Relaxed structures from a DFT study of interstitial Cu at the triple Shockley stacking fault (5,3) on (0001) in SiC (P63mc); 4H polytype

They can include metastable forms, forms that only their symmetry keeps from distorting, and reference structures, such as a clean host or a free molecule. Many lattices were held, and may come from another functional. Learned potentials proposed many of the starting structures, and made any amorphous part.

A periodic cell with the fault and a point defect at one site (144 C, 1 Cu and 144 Si atoms, charge +1), relaxed in r2SCAN:
289
Lattice="9.2277 -5.3276 0 0 10.6552 0 -1.538 -0.8879 30.1988" pbc="T T T"
Si 4.617 -2.666 0.004
Si 7.692 -2.666 0.005
Si 0.003 -0.002 0.005
Si 3.079 -0.002 0.005
Si 6.154 -0.002 0.004
Si 1.541 2.661 0.005
Si 4.617 2.661 0.005
Si 7.692 2.661 0.004
Si 0.003 5.325 0.005
Si 3.079 5.325 0.005
Si 6.154 5.325 0.005
Si 1.541 7.989 0.005
C 4.617 -2.666 1.896
C 7.693 -2.666 1.897
C 0.003 -0.002 1.897
C 3.079 -0.002 1.897
C 6.155 -0.002 1.897
C 1.541 2.662 1.897
C 4.617 2.662 1.897
C 7.693 2.662 1.896
C 0.003 5.325 1.897
C 3.079 5.326 1.897
C 6.155 5.325 1.897
C 1.541 7.989 1.897
Si 6.155 -3.554 2.516
Si 1.541 -0.89 2.516
Si 4.617 -0.89 2.516
Si 7.693 -0.89 2.516
Si 0.003 1.774 2.516
Si 3.079 1.773 2.516
Si 6.155 1.774 2.516
Si 1.541 4.438 2.516
Si 4.617 4.437 2.516
Si 7.693 4.437 2.516
Si 0.003 7.101 2.516
Si 3.079 7.101 2.516
C 6.154 -3.554 4.404
C 1.541 -0.89 4.404
C 4.617 -0.891 4.404
C 7.692 -0.89 4.404
C 0.002 1.773 4.404
C 3.079 1.773 4.404
C 6.155 1.773 4.404
C 1.541 4.438 4.404
C 4.617 4.437 4.404
C 7.692 4.437 4.404
C 0.002 7.102 4.404
C 3.079 7.102 4.404
Si 7.691 -4.443 5.028
Si 3.079 -1.778 5.028
Si 6.155 -1.779 5.028
Si 1.54 0.885 5.028
Si 4.618 0.885 5.027
Si 7.693 0.885 5.029
Si 0.002 3.549 5.028
Si 3.079 3.549 5.028
Si 6.154 3.549 5.028
Si 1.54 6.214 5.028
Si 4.616 6.213 5.028
Si 0.002 8.877 5.028
C 7.689 -4.444 6.923
C 3.079 -1.777 6.925
C 6.155 -1.78 6.925
C 1.54 0.885 6.924
C 4.619 0.884 6.923
C 7.694 0.885 6.925
C 0.002 3.549 6.924
C 3.078 3.549 6.924
C 6.153 3.548 6.925
C 1.54 6.216 6.923
C 4.614 6.213 6.925
C 0.002 8.878 6.925
Si 6.152 -3.556 7.54
Si 1.54 -0.89 7.541
Si 4.619 -0.892 7.54
Si 7.692 -0.891 7.541
Si -0.001 1.771 7.535
Si 3.081 1.771 7.535
Si 6.156 1.772 7.54
Si 1.54 4.441 7.535
Si 4.616 4.437 7.541
Si 7.689 4.436 7.54
Si 0.003 7.104 7.54
Si 3.078 7.104 7.54
C 6.15 -3.557 9.433
C 1.54 -0.889 9.436
C 4.621 -0.892 9.433
C 7.693 -0.891 9.436
C -0.003 1.771 9.427
C 3.083 1.771 9.427
C 6.159 1.771 9.433
C 1.54 4.443 9.427
C 4.615 4.437 9.436
C 7.687 4.435 9.433
C 0.003 7.107 9.433
C 3.078 7.107 9.433
Si 7.684 -2.67 10.044
Si -0.005 -0.007 10.044
Si 3.086 -0.007 10.044
Si 1.54 2.661 10.016
Si 4.624 2.658 10.044
Si 0.002 5.334 10.044
Si 3.079 5.334 10.044
Si 4.616 -2.666 10.058
Si 6.156 -0.003 10.059
Si 7.692 2.662 10.058
Si 6.153 5.325 10.059
Si 1.541 7.991 10.059
C 7.666 -2.674 11.942
C -0.017 -0.021 11.942
C 3.099 -0.021 11.942
C 1.541 2.662 11.871
C 4.644 2.654 11.942
C -0.003 5.353 11.942
C 3.085 5.353 11.942
C 4.617 -2.666 11.954
C 6.155 -0.002 11.956
C 7.693 2.662 11.954
C 6.155 5.326 11.956
C 1.541 7.99 11.956
Si 1.541 0.789 12.511
Si -0.081 3.599 12.511
Si 3.163 3.599 12.511
Si 7.688 -4.444 12.582
Si 3.084 -1.792 12.586
Si 6.14 -1.774 12.586
Si 4.622 0.883 12.582
Si 7.683 0.897 12.586
Si 6.17 3.553 12.586
Si 1.541 6.22 12.582
Si 4.627 6.225 12.585
Si -0.001 8.863 12.586
Cu 1.541 2.662 13.837
C 7.669 -4.455 14.474
C 3.083 -1.781 14.477
C 6.15 -1.778 14.477
C 1.542 0.813 14.507
C 4.641 0.873 14.474
C 7.691 0.892 14.477
C 6.161 3.55 14.477
C -0.06 3.588 14.507
C 3.143 3.587 14.506
C 1.542 6.242 14.474
C 4.619 6.219 14.477
C 0 8.874 14.477
Si 6.145 -3.548 15.113
Si 1.542 -0.925 15.123
Si 4.618 -0.901 15.113
Si 7.662 -0.871 15.123
Si 6.166 1.78 15.113
Si 7.693 4.427 15.113
Si 4.649 4.456 15.123
Si -0.006 7.109 15.113
Si 3.089 7.109 15.113
Si -0.08 1.727 15.181
Si 3.162 1.727 15.181
Si 1.542 4.535 15.181
C 6.156 -3.551 16.997
C 1.542 -0.896 17.003
C 4.616 -0.889 16.997
C 7.687 -0.884 17.003
C -0.002 1.772 17.027
C 3.087 1.772 17.027
C 6.156 1.777 16.997
C 1.542 4.447 17.027
C 4.625 4.443 17.003
C 7.696 4.439 16.997
C 0.003 7.102 16.997
C 3.081 7.102 16.997
Si 4.618 -2.664 17.637
Si 7.683 -2.657 17.648
Si 0.004 -0.013 17.649
Si 3.08 -0.013 17.648
Si 6.151 0.003 17.641
Si 1.542 2.664 17.645
Si 4.629 2.67 17.648
Si 7.694 2.663 17.637
Si -0.007 5.333 17.648
Si 3.092 5.333 17.648
Si 6.161 5.33 17.641
Si 1.542 7.985 17.641
C 4.618 -2.664 19.523
C 7.691 -2.662 19.529
C 0.005 -0.003 19.529
C 3.079 -0.003 19.529
C 6.153 0.001 19.525
C 1.542 2.664 19.525
C 4.62 2.665 19.529
C 7.694 2.664 19.523
C 0.001 5.328 19.529
C 3.083 5.328 19.529
C 6.158 5.329 19.525
C 1.542 7.988 19.526
Si 6.155 -3.552 20.157
Si 1.542 -0.892 20.159
Si 4.618 -0.889 20.157
Si 7.691 -0.887 20.159
Si 0.003 1.775 20.156
Si 3.081 1.775 20.156
Si 6.157 1.776 20.157
Si 1.542 4.441 20.156
Si 4.621 4.441 20.159
Si 7.694 4.438 20.157
Si 0.003 7.104 20.157
Si 3.081 7.104 20.157
C 6.155 -3.553 22.036
C 1.541 -0.89 22.037
C 4.617 -0.89 22.036
C 7.692 -0.889 22.037
C 0.003 1.775 22.035
C 3.079 1.775 22.035
C 6.156 1.775 22.036
C 1.541 4.439 22.035
C 4.618 4.439 22.037
C 7.693 4.438 22.036
C 0.003 7.103 22.036
C 3.08 7.103 22.036
Si 7.693 -4.441 22.665
Si 3.08 -1.777 22.666
Si 6.155 -1.777 22.666
Si 1.541 0.886 22.665
Si 4.617 0.887 22.665
Si 7.693 0.887 22.666
Si 0.003 3.551 22.665
Si 3.079 3.551 22.665
Si 6.155 3.55 22.666
Si 1.541 6.215 22.665
Si 4.617 6.215 22.666
Si 0.003 8.878 22.666
C 7.693 -4.441 24.546
C 3.079 -1.777 24.546
C 6.155 -1.777 24.546
C 1.541 0.887 24.545
C 4.617 0.886 24.546
C 7.693 0.887 24.546
C 0.003 3.55 24.545
C 3.079 3.55 24.545
C 6.155 3.55 24.546
C 1.541 6.214 24.546
C 4.617 6.214 24.546
C 0.003 8.878 24.546
Si 4.617 -2.665 25.179
Si 7.693 -2.665 25.178
Si 0.003 -0.001 25.178
Si 3.079 -0.001 25.178
Si 6.155 -0.001 25.179
Si 1.541 2.662 25.178
Si 4.617 2.662 25.178
Si 7.693 2.662 25.179
Si 0.003 5.326 25.178
Si 3.079 5.326 25.178
Si 6.155 5.326 25.179
Si 1.541 7.99 25.179
C 4.617 -2.666 27.067
C 7.692 -2.666 27.067
C 0.003 -0.002 27.067
C 3.079 -0.002 27.067
C 6.154 -0.002 27.067
C 1.541 2.662 27.067
C 4.616 2.662 27.067
C 7.692 2.662 27.067
C 0.003 5.325 27.067
C 3.079 5.325 27.067
C 6.155 5.326 27.067
C 1.541 7.989 27.067
Si 7.692 -4.442 27.691
Si 3.079 -1.778 27.691
Si 6.154 -1.778 27.691
Si 1.541 0.886 27.691
Si 4.616 0.886 27.69
Si 7.692 0.886 27.691
Si 0.003 3.55 27.69
Si 3.078 3.55 27.69
Si 6.154 3.55 27.691
Si 1.541 6.213 27.691
Si 4.616 6.213 27.691
Si 0.003 8.877 27.691
C 7.692 -4.442 29.575
C 3.079 -1.778 29.575
C 6.155 -1.778 29.575
C 1.541 0.886 29.575
C 4.616 0.886 29.575
C 7.693 0.885 29.575
C 0.003 3.549 29.575
C 3.079 3.549 29.575
C 6.154 3.549 29.575
C 1.541 6.213 29.575
C 4.617 6.213 29.575
C 0.003 8.877 29.575

A periodic cell with the fault and a point defect at one site (144 C, 1 Cu and 144 Si atoms, charge +1), relaxed in r2SCAN:
289
Lattice="9.2277 -5.3276 0 0 10.6552 0 -1.538 -0.8879 30.1988" pbc="T T T"
Si 7.66 -2.644 0.03
Si 6.164 0.006 0.021
Si 9.22 0.008 0.021
Si 4.648 2.684 0.03
Si 7.69 2.654 0.021
Si 3.087 5.336 0.021
Si 6.143 5.334 0.021
Si 1.54 7.956 0.03
Si 4.617 7.982 0.021
Si 3.162 -0.047 0.088
Si 1.54 2.763 0.088
Si 9.146 5.281 0.088
C 4.615 -2.662 1.911
C 7.685 -2.657 1.915
C -0.003 -0.002 1.94
C 3.085 -0.001 1.94
C 6.154 0.003 1.911
C 1.541 2.673 1.94
C 4.625 2.671 1.915
C 7.694 2.665 1.911
C 0.002 5.329 1.911
C 3.079 5.329 1.911
C 6.155 5.331 1.911
C 1.541 7.984 1.915
Si 6.152 -3.55 2.548
Si 7.691 -0.884 2.548
Si 6.157 1.778 2.548
Si 4.618 4.444 2.548
Si 0.001 7.103 2.548
Si 3.08 7.103 2.548
Si 1.541 -0.898 2.553
Si 4.628 -0.893 2.559
Si -0.008 1.784 2.553
Si 3.089 1.784 2.553
Si 7.68 4.435 2.559
Si 1.54 4.455 2.559
C 6.153 -3.551 4.426
C 1.54 -0.889 4.427
C 4.619 -0.888 4.431
C 7.692 -0.886 4.426
C 0 1.778 4.427
C 3.08 1.778 4.427
C 6.154 1.777 4.426
C 1.54 4.445 4.431
C 4.616 4.442 4.426
C 7.688 4.439 4.431
C 0.001 7.105 4.426
C 3.079 7.105 4.426
Si 7.689 -4.439 5.065
Si 3.079 -1.776 5.065
Si 6.156 -1.776 5.066
Si 1.54 0.889 5.062
Si 4.618 0.889 5.065
Si 7.691 0.889 5.064
Si 0.001 3.555 5.065
Si 3.078 3.555 5.065
Si 6.151 3.552 5.066
Si 1.54 6.22 5.066
Si 4.616 6.217 5.064
Si 0 8.879 5.065
C 7.689 -4.44 6.949
C 3.076 -1.776 6.949
C 1.538 0.888 6.947
C 4.614 0.888 6.949
C 7.69 0.888 6.949
C 0 3.553 6.949
C 3.076 3.552 6.949
C 1.538 6.217 6.95
C 4.614 6.216 6.949
C 0 8.879 6.949
C 6.153 -1.776 6.95
C 6.151 3.551 6.95
Si 6.152 -3.552 7.578
Si 1.538 -0.888 7.577
Si 4.614 -0.888 7.577
Si 7.69 -0.888 7.578
Si 0 1.776 7.577
Si 3.076 1.776 7.577
Si 6.152 1.776 7.578
Si 1.538 4.441 7.577
Si 4.613 4.44 7.578
Si 7.689 4.44 7.577
Si 0 7.104 7.578
Si 3.076 7.104 7.578
C 6.151 -3.552 9.458
C 1.537 -0.888 9.457
C 4.613 -0.888 9.458
C 7.689 -0.888 9.458
C -0.001 1.775 9.457
C 3.075 1.775 9.457
C 6.151 1.775 9.458
C 1.537 4.44 9.458
C 4.613 4.439 9.458
C 7.689 4.439 9.458
C -0.001 7.103 9.458
C 3.075 7.103 9.458
Si 4.613 -2.664 10.086
Si 7.689 -2.664 10.086
Si -0.001 0 10.086
Si 3.075 0 10.086
Si 6.151 0 10.086
Si 1.537 2.663 10.086
Si 4.613 2.663 10.086
Si 7.689 2.663 10.086
Si -0.001 5.327 10.086
Si 3.075 5.327 10.086
Si 6.151 5.327 10.086
Si 1.537 7.991 10.086
C 4.613 -2.664 11.969
C 7.689 -2.664 11.969
C -0.001 0 11.969
C 3.075 0 11.969
C 6.151 0 11.97
C 1.537 2.663 11.969
C 4.613 2.663 11.969
C 7.689 2.663 11.969
C -0.001 5.327 11.969
C 3.075 5.327 11.97
C 6.151 5.327 11.969
C 1.537 7.991 11.969
Si 7.689 -4.44 12.595
Si 3.075 -1.776 12.595
Si 6.151 -1.776 12.595
Si 1.537 0.888 12.595
Si 4.613 0.888 12.595
Si 7.689 0.888 12.595
Si -0.001 3.551 12.595
Si 3.075 3.551 12.595
Si 6.151 3.551 12.595
Si 1.537 6.215 12.595
Si 4.613 6.215 12.595
Si -0.001 8.879 12.595
C 7.689 -4.44 14.48
C 3.076 -1.776 14.48
C 6.151 -1.776 14.48
C 1.538 0.888 14.48
C 4.613 0.888 14.48
C 7.689 0.888 14.48
C 0 3.552 14.48
C 3.076 3.552 14.48
C 6.151 3.552 14.48
C 1.538 6.215 14.48
C 4.613 6.215 14.48
C 0 8.879 14.48
Si 6.151 -3.552 15.103
Si 1.538 -0.888 15.103
Si 4.613 -0.888 15.103
Si 7.689 -0.888 15.103
Si 0 1.776 15.103
Si 3.076 1.776 15.103
Si 6.151 1.776 15.103
Si 1.538 4.44 15.103
Si 4.614 4.44 15.103
Si 7.689 4.44 15.103
Si 0 7.103 15.103
Si 3.075 7.103 15.103
C 6.152 -3.552 16.99
C 1.538 -0.888 16.99
C 4.614 -0.888 16.99
C 7.69 -0.888 16.99
C 0 1.776 16.99
C 3.076 1.776 16.99
C 6.152 1.776 16.99
C 1.538 4.44 16.99
C 4.614 4.44 16.99
C 7.69 4.44 16.99
C 0 7.103 16.99
C 3.076 7.104 16.99
Si 4.614 -2.664 17.616
Si 7.69 -2.664 17.616
Si 0 0 17.616
Si 3.076 0 17.616
Si 6.152 0 17.616
Si 1.538 2.664 17.616
Si 4.614 2.664 17.616
Si 7.69 2.664 17.616
Si 0 5.327 17.616
Si 3.076 5.328 17.616
Si 6.152 5.328 17.616
Si 1.538 7.991 17.616
C 4.613 -2.663 19.51
C 7.689 -2.664 19.51
C 0 0 19.51
C 3.076 0 19.51
C 6.151 0 19.51
C 1.538 2.664 19.51
C 4.614 2.664 19.51
C 7.69 2.664 19.51
C 0 5.327 19.51
C 3.076 5.328 19.51
C 6.152 5.328 19.51
C 1.537 7.991 19.51
Si 6.15 -3.551 20.127
Si 1.538 -0.888 20.127
Si 4.613 -0.888 20.127
Si 7.689 -0.888 20.127
Si 0 1.776 20.127
Si 3.077 1.776 20.127
Si 6.152 1.776 20.127
Si 1.538 4.439 20.127
Si 4.614 4.44 20.127
Si 7.689 4.44 20.127
Si 0 7.102 20.127
Si 3.075 7.103 20.127
C 6.149 -3.55 22.017
C 1.538 -0.888 22.019
C 4.613 -0.887 22.018
C 7.688 -0.889 22.018
C 0 1.776 22.019
C 3.078 1.777 22.017
C 6.152 1.776 22.018
C 1.538 4.439 22.018
C 4.614 4.441 22.018
C 7.689 4.44 22.019
C -0.001 7.101 22.017
C 3.074 7.103 22.018
Si 7.686 -4.438 22.632
Si 3.077 -1.776 22.635
Si 6.15 -1.775 22.637
Si 1.541 0.89 22.632
Si 4.615 0.889 22.637
Si 7.689 0.886 22.637
Si 0 3.553 22.635
Si 3.077 3.553 22.637
Si 6.15 3.551 22.635
Si 1.538 6.214 22.637
Si 4.612 6.217 22.637
Si 0 8.876 22.632
C 7.685 -4.436 24.526
C 3.079 -1.777 24.528
C 6.15 -1.773 24.53
C 1.544 0.892 24.526
C 4.617 0.89 24.53
C 7.69 0.885 24.53
C 0 3.556 24.528
C 3.079 3.554 24.53
C 6.149 3.551 24.528
C 1.539 6.213 24.53
C 4.611 6.217 24.53
C 0 8.874 24.526
Si 7.689 -2.654 25.144
Si 0.001 0.001 25.118
Si 3.085 -0.002 25.144
Si 1.54 2.674 25.144
Si 7.683 2.659 25.144
Si 6.144 5.325 25.144
Si 1.546 7.987 25.144
Si 4.616 -2.664 25.158
Si 6.152 0.001 25.158
Si 4.613 2.664 25.158
Si 0.001 5.33 25.158
Si 3.077 5.329 25.158
C 7.684 -2.636 27.046
C 0.001 0.001 26.982
C 3.104 -0.006 27.046
C 7.672 2.646 27.046
C 1.546 2.692 27.046
C 6.127 5.322 27.046
C 1.559 7.974 27.046
C 4.615 -2.663 27.06
C 6.153 0.001 27.058
C 4.615 2.665 27.06
C 0.001 5.329 27.06
C 3.077 5.329 27.058
Si 7.609 -4.391 27.613
Si 1.622 0.937 27.612
Si 0.001 8.786 27.613
Si 3.082 -1.777 27.684
Si 6.143 -1.764 27.688
Si 4.63 0.893 27.688
Si 7.687 0.875 27.688
Si 0.001 3.559 27.684
Si 3.087 3.564 27.688
Si 6.148 3.55 27.684
Si 1.543 6.203 27.688
Si 4.601 6.22 27.688
Cu 0.004 0.001 28.956
C 7.626 -4.4 29.604
C 3.102 -1.788 29.575
C 6.152 -1.769 29.578
C 1.607 0.928 29.605
C 4.622 0.888 29.578
C 7.687 0.885 29.578
C 6.129 3.539 29.575
C 0.002 3.582 29.575
C 3.08 3.559 29.578
C 1.544 6.213 29.578
C 4.61 6.216 29.578
C 0.002 8.804 29.605

A periodic cell with the fault and a point defect at one site (144 C, 1 Cu and 144 Si atoms, charge +1), relaxed in r2SCAN:
289
Lattice="9.2277 -5.3276 0 0 10.6552 0 -1.538 -0.8879 30.1988" pbc="T T T"
Si 4.617 -2.666 0.009
Si 7.693 -2.667 0.009
Si 0.003 -0.003 0.009
Si 3.079 -0.003 0.009
Si 6.155 -0.003 0.009
Si 1.541 2.661 0.009
Si 4.617 2.661 0.009
Si 7.693 2.661 0.009
Si 0.003 5.325 0.009
Si 3.079 5.325 0.009
Si 6.155 5.325 0.009
Si 1.541 7.989 0.009
C 4.617 -2.666 1.899
C 7.693 -2.667 1.899
C 0.003 -0.003 1.899
C 3.079 -0.003 1.899
C 6.155 -0.003 1.899
C 1.541 2.661 1.899
C 4.617 2.661 1.899
C 7.693 2.661 1.899
C 0.003 5.325 1.899
C 3.079 5.325 1.899
C 6.155 5.325 1.899
C 1.541 7.989 1.899
Si 6.155 -3.555 2.521
Si 1.541 -0.891 2.521
Si 4.617 -0.891 2.521
Si 7.693 -0.891 2.521
Si 0.003 1.773 2.521
Si 3.079 1.773 2.521
Si 6.155 1.773 2.521
Si 1.541 4.437 2.521
Si 4.617 4.437 2.521
Si 7.693 4.437 2.521
Si 0.003 7.101 2.521
Si 3.079 7.101 2.521
C 6.155 -3.555 4.407
C 1.541 -0.891 4.407
C 4.617 -0.891 4.407
C 7.693 -0.891 4.407
C 0.003 1.773 4.407
C 3.079 1.773 4.407
C 6.155 1.773 4.407
C 1.541 4.437 4.407
C 4.617 4.437 4.407
C 7.693 4.437 4.407
C 0.003 7.101 4.407
C 3.079 7.101 4.407
Si 7.693 -4.443 5.033
Si 3.079 -1.779 5.033
Si 6.155 -1.779 5.033
Si 1.541 0.885 5.033
Si 4.617 0.885 5.033
Si 7.693 0.885 5.033
Si 0.003 3.549 5.033
Si 3.079 3.549 5.033
Si 6.154 3.549 5.033
Si 1.541 6.213 5.033
Si 4.617 6.213 5.033
Si 0.003 8.877 5.033
C 7.693 -4.443 6.927
C 3.079 -1.778 6.927
C 6.156 -1.779 6.927
C 1.541 0.885 6.927
C 4.617 0.885 6.927
C 7.693 0.885 6.928
C 0.003 3.549 6.927
C 3.078 3.549 6.927
C 6.154 3.548 6.927
C 1.541 6.214 6.927
C 4.617 6.213 6.928
C 0.002 8.877 6.927
Si 6.155 -3.555 7.545
Si 1.541 -0.891 7.544
Si 4.618 -0.891 7.544
Si 7.693 -0.891 7.545
Si 0.003 1.773 7.544
Si 3.079 1.773 7.544
Si 6.154 1.773 7.545
Si 1.541 4.438 7.544
Si 4.616 4.437 7.545
Si 7.691 4.436 7.544
Si 0.003 7.102 7.545
Si 3.079 7.102 7.545
C 6.156 -3.555 9.436
C 1.541 -0.89 9.435
C 4.62 -0.892 9.434
C 7.695 -0.891 9.436
C 0.003 1.774 9.435
C 3.079 1.774 9.435
C 6.154 1.772 9.436
C 1.541 4.44 9.434
C 4.615 4.437 9.436
C 7.69 4.436 9.434
C 0.003 7.103 9.436
C 3.08 7.103 9.436
Si 0 -0.004 10.048
Si 3.082 -0.004 10.048
Si 1.541 2.665 10.048
Si 4.62 -2.667 10.054
Si 7.693 -2.666 10.055
Si 6.157 -0.004 10.054
Si 4.617 2.662 10.055
Si 7.691 2.661 10.054
Si 0.004 5.328 10.054
Si 3.079 5.328 10.054
Si 6.153 5.324 10.054
Si 1.541 7.989 10.055
C 4.623 -2.668 11.948
C -0.001 -0.005 11.941
C 3.085 -0.005 11.941
C 6.16 -0.005 11.948
C 1.542 2.668 11.941
C 7.689 2.66 11.948
C 0.004 5.331 11.948
C 3.079 5.331 11.948
C 6.151 5.322 11.948
C 7.694 -2.666 11.951
C 4.617 2.662 11.951
C 1.542 7.99 11.951
Si 1.542 0.886 12.529
Si 7.686 -4.446 12.558
Si 3.087 -1.782 12.558
Si 6.157 -1.779 12.573
Si 4.626 0.882 12.558
Si 7.694 0.886 12.572
Si 6.154 3.549 12.573
Si 0.004 3.559 12.558
Si 3.08 3.559 12.558
Si 1.542 6.215 12.573
Si 4.618 6.214 12.572
Si -0.004 8.873 12.558
C 1.542 0.887 14.383
C 7.667 -4.449 14.456
C 3.101 -1.796 14.456
C 6.157 -1.778 14.471
C 4.645 0.878 14.456
C 7.694 0.886 14.468
C -0.002 3.577 14.456
C 3.086 3.578 14.456
C 6.156 3.55 14.471
C 1.542 6.214 14.471
C 4.618 6.214 14.468
C -0.016 8.859 14.456
Si 1.542 -0.987 15.024
Si -0.08 1.823 15.024
Si 3.164 1.823 15.023
Si 6.141 -3.55 15.1
Si 4.624 -0.893 15.097
Si 7.684 -0.878 15.1
Si 6.171 1.777 15.1
Si 1.542 4.444 15.097
Si 4.628 4.449 15.1
Si 7.689 4.435 15.097
Si -0.001 7.088 15.1
Si 3.085 7.088 15.1
Cu 1.541 0.885 16.347
C 6.15 -3.555 16.99
C 1.542 -0.963 17.02
C 4.642 -0.903 16.988
C 7.692 -0.884 16.99
C -0.059 1.811 17.02
C 3.143 1.811 17.019
C 6.161 1.773 16.99
C 4.619 4.444 16.99
C 7.67 4.425 16.988
C 1.542 4.465 16.988
C 0 7.098 16.99
C 3.084 7.098 16.99
Si 4.619 -2.676 17.632
Si 7.662 -2.647 17.64
Si 6.166 0.003 17.632
Si 4.649 2.68 17.64
Si 7.692 2.651 17.632
Si -0.005 5.333 17.632
Si 3.089 5.333 17.632
Si 6.145 5.331 17.632
Si 1.542 7.954 17.64
Si -0.078 -0.049 17.7
Si 3.162 -0.049 17.699
Si 1.542 2.757 17.699
C 4.617 -2.665 19.522
C 7.686 -2.661 19.525
C 6.155 0 19.522
C 4.625 2.667 19.525
C 7.695 2.662 19.522
C 0.003 5.325 19.522
C 3.081 5.326 19.522
C 6.156 5.328 19.522
C 1.542 7.981 19.525
C -0.002 -0.005 19.551
C 3.086 -0.005 19.551
C 1.542 2.669 19.551
Si 6.153 -3.553 20.158
Si 1.542 -0.902 20.164
Si 4.629 -0.896 20.17
Si 7.693 -0.887 20.158
Si -0.007 1.78 20.164
Si 3.09 1.78 20.164
Si 6.158 1.774 20.158
Si 4.619 4.441 20.158
Si 7.682 4.431 20.17
Si 1.542 4.452 20.17
Si 0.002 7.1 20.158
Si 3.081 7.1 20.158
C 6.154 -3.554 22.037
C 1.541 -0.892 22.039
C 4.62 -0.892 22.043
C 7.693 -0.889 22.037
C 0.001 1.775 22.039
C 3.081 1.775 22.039
C 6.156 1.773 22.037
C 1.541 4.441 22.043
C 4.617 4.438 22.037
C 7.69 4.436 22.043
C 0.002 7.101 22.037
C 3.08 7.101 22.037
Si 7.691 -4.442 22.671
Si 3.08 -1.78 22.671
Si 6.158 -1.78 22.672
Si 1.541 0.886 22.668
Si 4.619 0.886 22.671
Si 7.693 0.886 22.67
Si 6.152 3.548 22.672
Si 0.002 3.551 22.671
Si 3.08 3.551 22.671
Si 1.541 6.216 22.672
Si 4.617 6.213 22.67
Si 0.002 8.875 22.671
C 7.692 -4.442 24.549
C 3.079 -1.778 24.549
C 6.156 -1.779 24.549
C 1.541 0.886 24.547
C 4.617 0.886 24.549
C 7.693 0.886 24.548
C 0.003 3.55 24.549
C 3.079 3.55 24.549
C 6.154 3.549 24.549
C 1.541 6.215 24.549
C 4.617 6.213 24.548
C 0.003 8.877 24.549
Si 4.617 -2.666 25.183
Si 7.693 -2.666 25.184
Si 0.003 -0.002 25.182
Si 3.079 -0.002 25.182
Si 6.155 -0.002 25.183
Si 1.541 2.662 25.182
Si 4.616 2.662 25.184
Si 7.692 2.661 25.183
Si 0.003 5.326 25.183
Si 3.079 5.326 25.183
Si 6.154 5.325 25.183
Si 1.541 7.99 25.184
C 4.617 -2.666 27.07
C 7.693 -2.666 27.07
C 0.003 -0.002 27.069
C 3.079 -0.002 27.069
C 6.155 -0.003 27.07
C 1.541 2.661 27.069
C 4.616 2.661 27.07
C 7.692 2.661 27.07
C 0.003 5.325 27.07
C 3.079 5.325 27.07
C 6.155 5.325 27.07
C 1.541 7.989 27.07
Si 7.693 -4.442 27.695
Si 3.079 -1.778 27.695
Si 6.155 -1.778 27.695
Si 1.541 0.885 27.695
Si 4.617 0.885 27.695
Si 7.693 0.885 27.695
Si 0.003 3.549 27.695
Si 3.079 3.549 27.695
Si 6.155 3.549 27.695
Si 1.541 6.213 27.695
Si 4.617 6.213 27.695
Si 0.003 8.877 27.695
C 7.693 -4.443 29.577
C 3.079 -1.779 29.577
C 6.155 -1.779 29.577
C 1.541 0.885 29.577
C 4.617 0.885 29.577
C 7.693 0.885 29.577
C 0.003 3.549 29.577
C 3.079 3.549 29.577
C 6.155 3.549 29.577
C 1.541 6.213 29.577
C 4.617 6.213 29.577
C 0.003 8.877 29.577
